Relaxed surfaces of AlTc3W6Mo4 (P4/mmm)

Miller indices refer to the conventional cell with roughly a = 3.1 Å, c = 21.8 Å. A slab's termination, or an adsorbate's site, needn't be the most stable one. Unless it was free, the lattice is the bulk crystal's, which may come from another functional.

A (001) slab (1 Al, 4 Mo, 3 Tc and 6 W atoms), relaxed in PBEsol with the first 8 atoms held:
14
Lattice="3.1179 0 0 0 3.1179 0 0 0 34.9634" pbc="T T F"
Mo 1.559 1.559 11.984
Mo 0 0 13.511
W 1.559 1.559 15.12
W 0 0 16.669
Tc 1.559 1.559 18.254
W 0 0 19.839
W 1.559 1.559 21.389
Mo 0 0 22.998
Al 0 0 7.505
Tc 1.559 1.559 8.861
W 0 0 10.381
Mo 1.559 1.559 24.522
W 0 0 26.178
Tc 1.559 1.559 27.479
